Relaxed structures: bilayer Nb2AgSe4

The layers stand free in vacuum.

One layer alone (1 Ag, 2 Nb and 4 Se atoms), relaxed in r2SCAN+rVV10:
7
Lattice="3.5006 0 0 -1.7503 3.0316 0 0 0 43.2" pbc="T T F"
Se 0 0 23.166
Nb 1.75 1.011 24.784
Se 0 0 26.428
Ag 0 0 28.94
Se 1.75 1.011 30.818
Nb 0 0 32.484
Se 1.75 1.011 34.103
